Relaxed point defects in In3CuTe2P2 (Fmm2)

Each is one defect in a periodic cell, named by the atoms that it adds and removes. Nearby atoms may have rearranged, and its site needn't be the most stable one. Unless it was free, the lattice is the bulk crystal's, which may come from another functional.

Cu in place of one P atom (Cu7In18P11Te12, charge -4), loosely relaxed in r2SCAN:
48
Lattice="-8.5136 4.2539 6.1719 -8.5136 4.2539 -6.1719 -8.5136 -8.5079 0" pbc="T T T"
In -15.329 -2.428 -5.616
P -10.708 4.318 -4.979
P -10.764 -0.015 -4.821
P -14.722 -0.003 -4.739
Cu -15.207 -4.623 -4.471
Cu -17.332 -3.621 -4.002
In -8.383 0.079 -3.817
In -12.888 -4.281 -3.714
In -17.003 0.094 -3.601
Cu -12.721 0.054 -3.605
In -12.825 4.152 -3.605
Te -8.136 2.67 -2.721
Te -21.206 -2.047 -1.983
Te -8.5 -2.122 -1.909
Te -17.049 -2.176 -1.843
Te -12.716 -1.98 -1.843
Te -12.385 1.973 -1.79
Te -4.438 1.976 -1.786
Te -16.968 2.251 -1.767
In -10.774 -6.29 -0.133
In -14.648 1.976 -0.057
In -14.836 -2.201 0.003
In -6.363 -2.174 0.006
In -10.633 -2.075 0.027
In -19.222 2.063 0.007
In -6.957 2.109 0.012
In -14.809 6.421 -0.003
In -19.173 -2.104 0.054
In -9.957 2.119 0.221
P -14.635 4.104 1.239
P -14.776 -4.302 1.419
P -10.773 -4.218 1.397
P -15.007 -0.073 1.401
P -6.579 -0.083 1.417
P -10.55 -0.069 1.529
P -18.987 0.005 1.473
P -10.782 4.282 1.453
Cu -12.762 -4.215 2.536
Cu -16.978 0.067 2.518
Cu -8.537 -0.129 2.566
Cu -12.778 4.289 2.554
In -17.034 -4.139 2.66
In -12.797 -0.181 2.697
Te -8.498 1.951 4.198
Te -17.038 -1.844 4.315
Te -12.778 2.226 4.263
Te -12.979 -2.379 4.496
In -10.589 2.106 6.088

Cu in place of one P atom (Cu7In18P11Te12, charge +1, atomic moments summing to 0.6 μB), relaxed in r2SCAN:
48
Lattice="-8.5136 4.2539 6.1719 -8.5136 4.2539 -6.1719 -8.5136 -8.5079 0" pbc="T T T"
In -15.036 -2.26 -6.016
Cu -16.564 -4.243 -5.368
P -10.444 4.244 -4.933
P -14.734 0.008 -4.804
P -10.756 0.01 -4.797
Cu -12.746 0.042 -3.719
In -16.996 0.04 -3.641
In -8.475 -0.04 -3.634
In -12.738 4.285 -3.553
In -12.142 -4.245 -3.269
Cu -9.103 4.232 -3.17
Te -8.512 -2.286 -1.895
Te -17.014 -2.218 -1.876
Te -12.767 -1.915 -1.924
Te -4.261 1.927 -1.928
Te -12.739 1.965 -1.919
Te -17.013 2.298 -1.923
Te -21.368 -1.956 -1.839
Te -8.51 2.192 -1.833
In -10.579 -6.313 -0.075
In -19.199 -2.175 -0.066
In -14.876 2.144 -0.055
In -19.185 2.203 -0.107
In -14.881 -2.165 0.011
In -10.625 -2.121 0.003
In -6.339 -2.142 -0.05
In -10.669 2.092 0.024
In -6.358 2.168 0.021
In -15.048 6.518 0.152
P -18.867 0.027 1.209
P -14.979 0.006 1.334
P -6.451 -0.005 1.339
P -10.786 -4.251 1.403
P -14.726 -4.249 1.435
P -10.485 -0.025 1.428
P -14.736 4.249 1.364
P -10.765 4.25 1.367
Cu -8.44 -0.046 2.439
Cu -16.962 0.06 2.434
Cu -12.752 4.219 2.448
Cu -12.736 -4.267 2.562
In -17.03 -4.249 2.577
In -12.765 -0.06 2.616
Te -17.017 -1.908 4.182
Te -8.502 1.93 4.182
Te -12.766 2.284 4.229
Te -12.865 -2.312 4.345
In -10.616 2.057 6.05

Cu in place of one P atom (Cu7In18P11Te12, charge -1, atomic moments summing to 0.6 μB), relaxed in r2SCAN:
48
Lattice="-8.5136 4.2539 6.1719 -8.5136 4.2539 -6.1719 -8.5136 -8.5079 0" pbc="T T T"
Cu -16.772 -4.255 -5.798
In -14.914 -2.389 -5.695
P -10.524 4.254 -4.974
P -10.764 -0.035 -4.774
P -14.712 0.054 -4.777
In -12.928 -4.32 -4.036
In -8.477 -0.065 -3.616
Cu -12.741 -0.013 -3.632
In -16.972 0.071 -3.637
In -12.755 4.295 -3.543
Cu -8.951 4.237 -3.406
Te -12.739 -2.079 -1.981
Te -4.236 2.051 -1.954
Te -8.495 -2.31 -1.874
Te -16.982 -2.249 -1.928
Te -12.721 1.969 -1.89
Te -8.493 2.235 -1.881
Te -16.993 2.323 -1.898
Te -21.339 -1.981 -1.826
In -10.627 -6.265 -0.114
In -14.803 -2.171 -0.051
In -19.133 -2.113 -0.062
In -19.15 2.108 -0.062
In -10.66 -2.124 -0.027
In -6.336 -2.117 -0.02
In -14.866 2.115 -0.011
In -10.638 2.14 0.036
In -6.293 2.171 -0.03
In -14.802 6.663 0.498
P -18.934 -0.003 1.345
P -14.727 -4.249 1.418
P -10.771 -4.231 1.425
P -14.987 -0.045 1.355
P -10.478 -0.001 1.419
P -6.474 0.035 1.355
P -14.739 4.209 1.4
P -10.766 4.288 1.39
Cu -16.962 -0.004 2.474
Cu -8.457 0.033 2.483
Cu -12.756 4.273 2.519
Cu -12.738 -4.258 2.579
In -17.02 -4.23 2.599
In -12.757 -0.077 2.635
Te -12.745 2.28 4.244
Te -16.931 -1.949 4.298
Te -8.391 2.01 4.327
Te -12.86 -2.299 4.382
In -10.616 2.014 6.078

Cu in place of one P atom (Cu7In18P11Te12, charge -3, atomic moments summing to 0.6 μB), loosely relaxed in r2SCAN:
48
Lattice="-8.5136 4.2539 6.1719 -8.5136 4.2539 -6.1719 -8.5136 -8.5079 0" pbc="T T T"
In -15.342 -2.357 -5.624
P -10.714 4.355 -5.006
P -10.784 -0.025 -4.826
P -14.74 0.027 -4.721
Cu -15.208 -4.602 -4.485
Cu -17.333 -3.619 -4.005
In -12.819 -4.383 -3.769
In -8.42 0.035 -3.813
Cu -12.731 0.044 -3.603
In -17.028 0.114 -3.597
In -12.819 4.186 -3.609
Te -8.188 2.649 -2.766
Te -17.029 -2.176 -1.862
Te -8.5 -2.144 -1.9
Te -21.203 -2.028 -1.945
Te -12.727 -2.028 -1.909
Te -12.392 1.978 -1.808
Te -4.48 1.986 -1.803
Te -16.967 2.269 -1.773
In -10.803 -6.254 -0.157
In -14.651 1.953 -0.085
In -14.822 -2.213 -0.014
In -6.363 -2.154 0.01
In -19.133 -2.134 0.035
In -10.645 -2.076 0.016
In -19.23 2.076 -0.029
In -7.005 2.121 0.019
In -14.701 6.306 0.106
In -10.005 2.133 0.211
P -14.637 4.033 1.308
P -14.776 -4.304 1.414
P -10.798 -4.209 1.402
P -15.005 -0.087 1.386
P -6.577 -0.058 1.414
P -18.96 0.001 1.419
P -10.544 -0.062 1.533
P -10.772 4.286 1.48
Cu -12.777 -4.207 2.548
Cu -16.973 0.068 2.518
Cu -8.524 -0.082 2.586
Cu -12.765 4.279 2.582
In -17.016 -4.133 2.676
In -12.8 -0.166 2.696
Te -17.04 -1.836 4.332
Te -8.418 1.988 4.288
Te -12.763 2.224 4.281
Te -12.995 -2.369 4.487
In -10.586 2.109 6.108

Cu in place of one Te atom (Cu7In18P12Te11, charge +1), relaxed in r2SCAN:
48
Lattice="-8.5136 4.2539 6.1719 -8.5136 4.2539 -6.1719 -8.5136 -8.5079 0" pbc="T T T"
P -14.968 -4.189 -4.802
P -10.564 4.306 -4.789
P -14.746 -0.047 -4.719
P -10.776 0.013 -4.748
Cu -8.502 4.194 -3.903
In -12.702 -4.253 -3.594
Cu -12.755 -0.035 -3.635
In -8.503 0.081 -3.559
In -12.804 4.277 -3.53
In -17.01 -0.343 -3.437
Cu -17.01 -2.68 -1.99
Te -8.539 -2.229 -1.865
Te -12.832 -1.992 -1.858
Te -21.193 -1.92 -1.885
Te -12.779 1.976 -1.873
Te -4.279 1.988 -1.889
Te -17.03 2.163 -1.94
Te -8.515 2.492 -1.863
In -18.898 -2.124 -0.113
In -15.132 -2.123 -0.103
In -10.66 -6.342 -0.041
In -2.134 -2.131 -0.002
In -14.944 2.145 -0.017
In -19.115 2.151 -0.014
In -10.663 2.16 0.018
In -6.383 2.159 0.028
In -14.843 6.392 0.004
In -10.653 -2.13 0.059
In -6.414 -2.144 0.054
P -10.755 -4.292 1.45
P -14.795 -4.2 1.401
P -18.967 -0.001 1.357
P -15.083 -0.001 1.361
P -10.501 0.028 1.413
P -6.535 0.02 1.412
P -14.752 4.268 1.402
P -10.779 4.315 1.385
Cu -12.782 -4.234 2.47
In -12.795 0.004 2.547
Cu -8.515 -0.031 2.534
Cu -17.023 0.062 2.528
Cu -12.771 4.277 2.515
In -8.536 4.244 2.626
Te -12.746 -2.256 4.267
Te -17.035 -1.938 4.286
Te -8.488 1.944 4.315
Te -12.788 2.289 4.286
In -14.868 -2.078 6.108

Cu in place of one Te atom (Cu7In18P12Te11, charge -1), relaxed in r2SCAN:
48
Lattice="-8.5136 4.2539 6.1719 -8.5136 4.2539 -6.1719 -8.5136 -8.5079 0" pbc="T T T"
P -14.969 -4.195 -4.907
P -10.554 4.301 -4.892
P -14.792 -0.031 -4.759
P -10.795 0.023 -4.755
Cu -17.015 -3.94 -3.957
Cu -12.792 -0.047 -3.65
In -12.768 -4.166 -3.598
In -17.033 -0.802 -3.567
In -8.502 0.186 -3.601
In -12.758 4.304 -3.58
Te -17.026 1.984 -2.001
Te -8.564 -2.116 -1.862
Te -12.758 1.996 -1.892
Te -4.355 2.016 -1.936
Te -8.516 2.681 -1.905
Cu -17.04 -2.733 -1.846
Te -20.991 -1.985 -1.817
Te -13.01 -1.965 -1.805
In -10.718 -6.323 -0.111
In -14.972 2.133 -0.064
In -14.733 6.392 -0.05
In -10.738 -2.138 0.009
In -19.055 2.154 -0.029
In -10.629 2.196 0.017
In -6.418 2.201 0.047
In -15.348 -2.162 0.068
In -18.68 -2.143 0.099
In -6.434 -2.145 0.056
P -10.755 -4.284 1.384
P -15.071 0.038 1.398
P -10.486 0.022 1.379
P -6.535 0.03 1.415
P -19.004 0.053 1.425
P -14.746 4.27 1.368
P -14.745 -4.24 1.514
P -10.776 4.265 1.497
Cu -12.717 -4.309 2.545
In -12.78 0.025 2.522
Cu -12.795 4.247 2.536
Cu -8.518 -0.129 2.551
Cu -17.027 0.128 2.564
In -8.506 4.164 2.687
Te -12.685 -2.246 4.233
Te -17.028 -1.939 4.262
Te -8.455 1.863 4.348
Te -12.819 2.279 4.288
In -14.812 -2.049 6.057
In -10.663 2.12 6.139

Cu in place of one Te atom (Cu7In18P12Te11, charge -3), loosely relaxed in r2SCAN:
48
Lattice="-8.5136 4.2539 6.1719 -8.5136 4.2539 -6.1719 -8.5136 -8.5079 0" pbc="T T T"
P -14.953 -4.232 -4.863
P -10.608 4.285 -4.886
P -14.822 -0.071 -4.651
P -10.785 0.039 -4.73
Cu -17.04 -4.02 -4.037
In -12.722 -4.163 -3.564
Cu -12.776 -0.044 -3.623
In -8.514 0.228 -3.524
In -12.798 4.289 -3.536
In -17.08 -0.982 -3.402
Te -8.468 -2.162 -1.873
Te -17.044 1.97 -1.944
Te -4.378 2.014 -1.884
Cu -16.994 -2.966 -1.809
Te -21.242 -1.995 -1.823
Te -12.716 -1.961 -1.779
Te -12.765 1.99 -1.834
Te -8.519 2.767 -1.814
In -15.211 -2.312 -0.188
In -18.748 -2.159 -0.181
In -10.738 -6.306 -0.061
In -14.997 2.078 0.009
In -14.823 6.365 -0.018
In -10.594 -2.171 0.056
In -6.393 -2.213 0.119
In -19.052 2.129 0.053
In -10.644 2.223 0.107
In -6.414 2.211 0.142
P -15.051 -0.101 1.337
P -19.015 -0.032 1.393
P -10.476 0.007 1.419
P -6.552 -0.016 1.437
P -14.781 4.254 1.409
P -10.722 -4.293 1.462
P -10.826 4.326 1.514
P -14.714 -4.22 1.57
In -12.804 -0.028 2.5
Cu -17.012 0.07 2.499
Cu -12.695 -4.306 2.581
Cu -8.518 -0.136 2.611
Cu -12.823 4.237 2.573
In -8.529 4.218 2.637
Te -12.689 -2.251 4.296
Te -17.042 -1.932 4.306
Te -12.851 2.238 4.304
Te -8.525 1.907 4.353
In -14.834 -2.064 6.131
In -10.708 2.113 6.137

Cu in place of one Te atom (Cu7In18P12Te11, charge -2, atomic moments summing to 0.6 μB), loosely relaxed in r2SCAN:
48
Lattice="-8.5136 4.2539 6.1719 -8.5136 4.2539 -6.1719 -8.5136 -8.5079 0" pbc="T T T"
P -14.959 -4.221 -4.875
P -10.582 4.284 -4.875
P -14.803 -0.062 -4.693
P -10.789 0.02 -4.735
Cu -17.024 -3.95 -4.003
In -12.738 -4.185 -3.576
Cu -12.778 -0.06 -3.626
In -8.512 0.201 -3.553
In -17.045 -0.918 -3.479
In -12.78 4.282 -3.544
Te -17.035 1.956 -1.96
Te -8.518 -2.144 -1.855
Te -4.374 2 -1.896
Cu -17.013 -2.88 -1.803
Te -21.129 -2.002 -1.813
Te -12.844 -1.981 -1.789
Te -12.764 1.979 -1.85
Te -8.524 2.73 -1.845
In -10.732 -6.326 -0.074
In -15.275 -2.233 -0.053
In -18.722 -2.185 -0.028
In -10.665 -2.17 0.043
In -19.052 2.123 0.024
In -14.986 2.097 -0.013
In -14.789 6.372 -0.031
In -6.421 -2.189 0.1
In -10.642 2.2 0.079
In -6.42 2.197 0.108
P -10.733 -4.302 1.438
P -19 -0.012 1.42
P -15.059 -0.039 1.382
P -10.485 0.002 1.407
P -6.546 -0.005 1.438
P -14.771 4.257 1.399
P -10.811 4.277 1.532
P -14.731 -4.239 1.552
In -12.792 -0.011 2.525
Cu -17.014 0.087 2.548
Cu -12.707 -4.319 2.571
Cu -8.523 -0.159 2.588
Cu -12.823 4.225 2.576
In -8.519 4.182 2.674
Te -12.689 -2.261 4.276
Te -17.038 -1.945 4.298
Te -12.839 2.241 4.316
Te -8.498 1.865 4.353
In -14.824 -2.065 6.105
In -10.686 2.109 6.149

Cu in place of one In atom (Cu7In17P12Te12, charge -2), loosely relaxed in r2SCAN:
48
Lattice="-8.5136 4.2539 6.1719 -8.5136 4.2539 -6.1719 -8.5136 -8.5079 0" pbc="T T T"
P -15.041 -4.257 -4.804
P -14.761 -0.015 -4.783
P -10.77 0.009 -4.785
P -10.496 4.254 -4.803
Cu -12.762 -0.006 -3.67
Cu -8.509 4.251 -3.666
In -12.779 -4.27 -3.596
In -17.033 0.001 -3.582
In -8.495 -0.009 -3.582
In -12.755 4.267 -3.595
Te -17.031 -2.271 -1.869
Te -8.512 -2.306 -1.875
Te -21.259 -1.959 -1.879
Te -12.796 -1.978 -1.875
Te -12.741 1.976 -1.875
Te -4.281 1.961 -1.877
Te -17.028 2.307 -1.879
Te -8.509 2.272 -1.873
In -10.566 -6.381 -0.085
In -14.968 6.376 -0.086
In -10.653 -2.121 -0.002
In -6.371 -2.117 0.011
In -19.161 2.109 0.009
In -14.884 2.116 -0.002
In -19.152 -2.226 0.075
In -14.916 -2.223 0.079
In -10.617 2.216 0.079
In -6.387 2.217 0.073
P -10.789 -4.268 1.38
P -19.009 -0.02 1.409
P -15.044 -0.012 1.404
P -10.494 0.009 1.404
P -6.528 0.014 1.41
P -14.742 4.266 1.38
P -14.94 -4.258 1.571
P -10.592 4.251 1.574
Cu -12.819 -4.261 2.434
Cu -12.709 4.252 2.442
Cu -8.505 4.248 2.514
Cu -17.026 -0.069 2.553
In -12.768 -0.002 2.587
Cu -8.51 0.065 2.554
Te -17.029 -2.153 4.169
Te -8.509 2.156 4.168
Te -12.769 -2.29 4.286
Te -12.769 2.289 4.288
In -14.987 -2.128 6.098
In -10.547 2.122 6.099

In in place of one P atom (Cu6In19P11Te12, charge -2), loosely relaxed in r2SCAN:
48
Lattice="-8.5136 4.2539 6.1719 -8.5136 4.2539 -6.1719 -8.5136 -8.5079 0" pbc="T T T"
In -14.866 -2.117 -6.161
P -10.739 -0.001 -4.794
P -14.689 0.096 -4.815
P -10.654 4.227 -4.777
In -15.404 -4.265 -4.534
In -12.782 -4.232 -3.68
Cu -12.719 0.028 -3.661
In -8.441 -0.017 -3.654
In -16.946 -0.002 -3.631
In -12.898 4.255 -3.63
Cu -9.046 4.253 -3.284
Te -8.492 -2.269 -1.893
Te -21.231 -2.012 -1.933
Te -12.716 -1.942 -1.859
Te -12.736 1.989 -1.898
Te -4.193 1.97 -1.855
Te -17 2.275 -1.9
Te -17.064 -2.231 -1.813
Te -8.556 2.225 -1.834
In -10.585 -6.412 -0.014
In -14.842 -2.159 -0.025
In -19.166 -2.053 0.047
In -10.632 -2.135 -0.003
In -6.362 -2.056 -0.02
In -19.152 2.12 -0.039
In -14.86 2.056 -0.027
In -10.639 2.108 0.044
In -6.344 2.16 -0.048
In -14.843 6.365 0
P -14.725 -4.26 1.399
P -10.724 -4.276 1.388
P -15.016 -0.043 1.382
P -10.537 -0.029 1.413
P -18.96 0.065 1.435
P -6.627 0.054 1.358
P -14.691 4.159 1.354
P -10.753 4.275 1.393
Cu -12.72 -4.283 2.502
Cu -16.972 0.023 2.499
Cu -8.571 -0.01 2.507
Cu -12.731 4.253 2.521
In -17.003 -4.248 2.596
In -12.772 -0.016 2.588
Te -12.742 -2.276 4.24
Te -17.025 -1.931 4.227
Te -8.506 1.941 4.226
Te -12.741 2.282 4.277
In -10.586 2.117 6.136

In in place of one P atom (Cu6In19P11Te12, charge -1, atomic moments summing to 0.5 μB), loosely relaxed in r2SCAN:
48
Lattice="-8.5136 4.2539 6.1719 -8.5136 4.2539 -6.1719 -8.5136 -8.5079 0" pbc="T T T"
P -10.737 -0.003 -4.792
P -14.689 0.138 -4.787
P -10.6 4.239 -4.812
In -15.343 -4.264 -4.666
Cu -12.709 0.035 -3.659
In -12.781 -4.239 -3.605
In -8.45 -0.051 -3.643
In -16.956 0.033 -3.623
In -12.837 4.275 -3.594
Cu -9.022 4.246 -3.281
Te -8.492 -2.282 -1.88
Te -21.286 -1.988 -1.877
Te -12.709 -1.93 -1.86
Te -12.731 1.989 -1.898
Te -4.193 1.951 -1.857
Te -8.503 2.21 -1.853
Te -17.017 2.287 -1.887
Te -17.029 -2.225 -1.84
In -10.592 -6.378 -0.023
In -6.454 -6.244 0.001
In -14.828 -2.163 -0.014
In -19.169 -2.077 0.032
In -10.628 -2.133 0.004
In -6.351 -2.039 -0.033
In -14.87 2.032 -0.037
In -19.174 2.118 -0.032
In -10.635 2.117 0.029
In -6.317 2.155 -0.024
In -14.946 6.237 -0.008
P -14.711 -4.261 1.409
P -10.737 -4.266 1.411
P -15.018 -0.05 1.388
P -18.989 0.045 1.415
P -10.51 -0.019 1.405
P -6.57 0.051 1.376
P -14.695 4.111 1.376
P -10.738 4.269 1.391
Cu -12.72 -4.274 2.536
Cu -16.997 0.045 2.47
Cu -8.533 -0.03 2.492
Cu -12.72 4.247 2.51
In -16.986 -4.245 2.592
In -12.764 -0.03 2.591
Te -17.061 -1.905 4.198
Te -8.538 1.929 4.202
Te -12.8 -2.279 4.288
Te -12.743 2.281 4.264
In -10.605 2.103 6.127

In in place of one Te atom (Cu6In19P12Te11, charge +1), relaxed in r2SCAN:
48
Lattice="-8.5136 4.2539 6.1719 -8.5136 4.2539 -6.1719 -8.5136 -8.5079 0" pbc="T T T"
In -10.646 2.078 -6.142
P -14.957 -4.238 -4.843
P -14.714 0.034 -4.835
P -10.563 4.272 -4.805
P -10.789 -0.028 -4.721
Cu -8.492 4.06 -3.935
In -17.044 -0.143 -3.797
Cu -12.784 -0.02 -3.635
In -8.496 0.045 -3.582
In -12.753 -4.243 -3.529
In -12.789 4.251 -3.525
In -17.033 -2.457 -2.138
Te -13.032 -1.952 -1.858
Te -12.762 1.957 -1.859
Te -4.319 1.957 -1.877
Te -17.031 2.095 -1.918
Te -8.56 -2.208 -1.842
Te -21.044 -1.989 -1.817
Te -8.515 2.42 -1.839
In -10.681 -6.361 -0.054
In -10.775 -2.091 -0.046
In -6.382 -2.085 -0.011
In -19.116 2.106 0.015
In -14.923 2.086 -0.009
In -10.658 2.125 0.046
In -14.77 6.34 -0.003
In -6.388 2.131 0.07
In -18.918 -2.201 0.209
In -15.135 -2.212 0.19
P -10.859 -4.231 1.322
P -10.507 -0.02 1.412
P -14.735 4.221 1.406
P -18.996 0.014 1.477
P -15.061 0.004 1.46
P -6.544 -0.005 1.451
P -10.772 4.182 1.54
P -14.76 -4.325 1.556
Cu -12.739 -4.3 2.59
Cu -8.533 -0.108 2.563
In -12.768 -0.011 2.602
Cu -17.02 0.062 2.6
Cu -12.793 4.229 2.57
In -8.511 4.131 2.745
Te -12.717 -2.289 4.29
Te -17.034 -1.975 4.3
Te -12.752 2.282 4.302
Te -8.461 1.831 4.381
In -14.854 -2.085 6.111

In in place of one Te atom (Cu6In19P12Te11, charge +3), relaxed in r2SCAN:
48
Lattice="-8.5136 4.2539 6.1719 -8.5136 4.2539 -6.1719 -8.5136 -8.5079 0" pbc="T T T"
In -10.639 2.089 -6.15
P -14.949 -4.232 -4.802
P -14.707 -0.001 -4.792
P -10.581 4.28 -4.77
P -10.803 -0.011 -4.733
Cu -8.502 3.976 -4.023
In -17.028 0.202 -3.823
Cu -12.772 0 -3.622
In -8.506 -0.011 -3.625
In -12.735 -4.275 -3.505
In -12.82 4.222 -3.511
In -17.011 -2.994 -1.952
Te -8.534 -2.242 -1.862
Te -12.891 -1.955 -1.873
Te -21.206 -1.947 -1.881
Te -12.766 1.941 -1.853
Te -4.271 1.949 -1.856
Te -17.033 2.192 -1.836
Te -8.508 2.344 -1.829
In -10.639 -6.368 -0.032
In -10.69 -2.087 -0.018
In -6.36 -2.097 -0.024
In -19.181 2.119 0.024
In -14.88 2.103 0.015
In -10.666 2.088 0.033
In -14.875 6.347 -0.003
In -6.365 2.079 0.051
In -19.256 -2.14 0.176
In -14.797 -2.149 0.218
P -10.832 -4.254 1.376
P -10.495 -0.016 1.439
P -6.549 -0.03 1.447
P -14.738 4.244 1.408
P -14.784 -4.323 1.484
P -18.988 0.009 1.458
P -15.064 0.013 1.476
P -10.767 4.204 1.456
Cu -12.774 -4.24 2.538
Cu -12.771 4.269 2.527
Cu -8.521 -0.083 2.573
Cu -17.029 0.035 2.599
In -12.75 0.005 2.632
In -8.527 4.212 2.697
Te -12.763 -2.286 4.301
Te -17.033 -1.961 4.301
Te -8.501 1.897 4.325
Te -12.736 2.316 4.285
In -14.893 -2.101 6.127

In in place of one Te atom (Cu6In19P12Te11, charge -1), relaxed in r2SCAN:
48
Lattice="-8.5136 4.2539 6.1719 -8.5136 4.2539 -6.1719 -8.5136 -8.5079 0" pbc="T T T"
P -14.963 -4.201 -4.808
P -14.72 0.044 -4.815
P -10.772 0.015 -4.757
P -10.583 4.315 -4.793
Cu -8.506 4.134 -3.929
In -17.021 -0.266 -3.708
Cu -12.759 0.015 -3.661
In -12.703 -4.212 -3.565
In -8.517 0.069 -3.556
In -12.82 4.299 -3.514
In -17.028 -2.398 -1.938
Te -8.484 -2.246 -1.897
Te -12.709 -1.932 -1.89
Te -12.772 1.989 -1.862
Te -4.326 1.996 -1.883
Te -17.026 2.129 -1.943
Te -21.34 -1.946 -1.837
Te -8.522 2.451 -1.847
In -14.976 -2.253 -0.107
In -19.057 -2.229 -0.088
In -10.686 -6.318 -0.046
In -10.624 -2.087 -0.032
In -6.362 -2.101 -0.014
In -2.164 -2.115 0.012
In -19.091 2.108 0.023
In -14.951 2.085 0.002
In -14.91 6.377 0.013
In -10.667 2.184 0.067
In -6.384 2.189 0.086
P -10.801 -4.202 1.347
P -19.005 -0.058 1.373
P -15.026 -0.073 1.359
P -10.477 0.016 1.405
P -6.54 0.009 1.41
P -14.783 4.246 1.406
P -14.711 -4.238 1.513
P -10.831 4.269 1.501
Cu -17.007 0.013 2.483
In -12.775 -0.007 2.541
Cu -12.707 -4.253 2.567
Cu -8.507 -0.05 2.556
In -8.516 4.242 2.607
Cu -12.828 4.258 2.556
Te -12.707 -2.251 4.29
Te -17.031 -1.947 4.296
Te -8.543 1.95 4.33
Te -12.773 2.286 4.281
In -14.848 -2.067 6.121

In in place of one Te atom (Cu6In19P12Te11, charge -3), relaxed in r2SCAN:
48
Lattice="-8.5136 4.2539 6.1719 -8.5136 4.2539 -6.1719 -8.5136 -8.5079 0" pbc="T T T"
In -14.898 -2.101 -6.085
P -15.028 -4.298 -4.756
P -10.772 -0.008 -4.753
P -10.515 4.185 -4.791
P -14.777 0.04 -4.714
Cu -8.524 4.091 -3.769
Cu -12.759 -0.011 -3.652
In -12.765 4.249 -3.564
In -12.753 -4.23 -3.548
In -8.514 -0.022 -3.536
In -17.026 -0.183 -3.35
In -17.041 -2.577 -2.059
Te -8.492 -2.337 -1.86
Te -21.266 -2.011 -1.889
Te -12.745 -1.954 -1.857
Te -8.524 2.262 -1.866
Te -12.782 1.976 -1.838
Te -4.26 1.985 -1.823
Te -17.033 2.334 -1.847
In -15.133 -2.191 -0.154
In -18.915 -2.193 -0.119
In -10.646 -2.151 -0.011
In -6.361 -2.158 0.015
In -14.831 6.371 -0.018
In -10.633 -6.357 0.091
In -19.125 2.081 0.059
In -14.936 2.095 0.056
In -10.653 2.159 0.064
In -6.39 2.169 0.068
P -10.754 -4.208 1.445
P -19.037 -0.067 1.414
P -15.043 -0.068 1.389
P -10.502 -0.017 1.404
P -6.519 -0.014 1.403
P -14.768 4.258 1.423
P -14.734 -4.225 1.462
P -10.814 4.27 1.471
Cu -12.746 -4.289 2.545
Cu -17.029 -0.031 2.509
Cu -8.51 0.021 2.522
In -12.797 -0.051 2.556
In -8.513 4.235 2.595
Cu -12.798 4.27 2.563
Te -12.81 2.249 4.243
Te -12.768 -2.293 4.342
Te -17.027 -1.994 4.347
Te -8.517 1.981 4.327
In -10.704 2.088 6.136

In in place of one Te atom (Cu6In19P12Te11, charge -2, atomic moments summing to 0.5 μB), relaxed in r2SCAN:
48
Lattice="-8.5136 4.2539 6.1719 -8.5136 4.2539 -6.1719 -8.5136 -8.5079 0" pbc="T T T"
In -14.875 -2.099 -6.133
P -14.996 -4.269 -4.768
P -14.751 0.034 -4.756
P -10.554 4.239 -4.778
P -10.769 -0.009 -4.748
Cu -8.519 4.101 -3.817
Cu -12.757 -0.007 -3.653
In -12.727 -4.236 -3.546
In -17.031 -0.223 -3.523
In -8.516 0.006 -3.533
In -12.795 4.26 -3.523
In -17.03 -2.504 -2.004
Te -8.485 -2.305 -1.867
Te -12.728 -1.95 -1.868
Te -17.034 2.221 -1.879
Te -21.314 -1.988 -1.844
Te -12.774 1.966 -1.837
Te -4.29 1.976 -1.838
Te -8.522 2.322 -1.843
In -18.976 -2.214 -0.102
In -15.059 -2.233 -0.125
In -10.656 -6.346 0.037
In -2.167 -2.15 0.002
In -10.638 -2.126 -0.014
In -6.359 -2.137 0.012
In -14.941 2.077 0.04
In -14.883 6.355 0.01
In -19.117 2.082 0.051
In -10.66 2.162 0.081
In -6.387 2.168 0.086
P -10.785 -4.212 1.406
P -19.019 -0.071 1.407
P -15.032 -0.084 1.385
P -10.494 -0.012 1.417
P -6.53 -0.011 1.418
P -14.777 4.236 1.428
P -14.73 -4.241 1.495
P -10.825 4.266 1.493
Cu -17.016 -0.021 2.508
Cu -8.51 -0.031 2.548
Cu -12.737 -4.288 2.565
In -12.787 -0.046 2.567
In -8.519 4.232 2.609
Cu -12.813 4.251 2.572
Te -12.75 -2.29 4.33
Te -17.023 -1.982 4.337
Te -8.534 1.952 4.333
Te -12.784 2.257 4.281

In in place of one Cu atom (Cu5In19P12Te12, charge +2), relaxed in r2SCAN:
48
Lattice="-8.5136 4.2539 6.1719 -8.5136 4.2539 -6.1719 -8.5136 -8.5079 0" pbc="T T T"
P -14.875 -4.251 -4.912
P -10.67 4.252 -4.91
P -14.741 0.028 -4.776
P -10.803 -0.03 -4.776
In -8.513 -0.108 -3.672
Cu -12.77 -0.001 -3.658
In -17.028 0.104 -3.671
In -8.514 4.252 -3.563
In -12.692 -4.241 -3.516
In -12.849 4.24 -3.516
Te -8.52 -2.29 -1.879
Te -21.275 -1.957 -1.893
Te -12.785 -1.947 -1.889
Te -12.765 1.951 -1.886
Te -4.274 1.963 -1.889
Te -17.03 2.293 -1.883
Te -17.031 -2.067 -1.774
Te -8.519 2.067 -1.774
In -10.646 -6.287 -0.065
In -14.895 6.285 -0.066
In -10.65 -2.099 -0.022
In -6.381 -2.109 -0.022
In -19.162 2.105 -0.022
In -14.898 2.097 -0.022
In -19.237 -2.136 0.067
In -14.816 -2.129 0.069
In -10.729 2.125 0.07
In -6.31 2.132 0.069
P -14.759 -4.255 1.438
P -10.805 -4.222 1.394
P -18.994 0.005 1.411
P -15.037 0.006 1.421
P -10.507 -0.007 1.421
P -6.552 -0.008 1.412
P -14.738 4.223 1.395
P -10.786 4.253 1.437
Cu -12.769 -4.252 2.521
Cu -17.015 0.009 2.521
Cu -8.525 -0.011 2.523
Cu -12.771 4.25 2.522
In -12.771 -0.001 2.597
In -8.514 4.252 2.601
Te -12.764 -2.287 4.275
Te -17.03 -1.962 4.264
Te -8.519 1.967 4.269
Te -12.786 2.291 4.273
In -14.886 -2.03 6.099
In -10.663 2.029 6.1
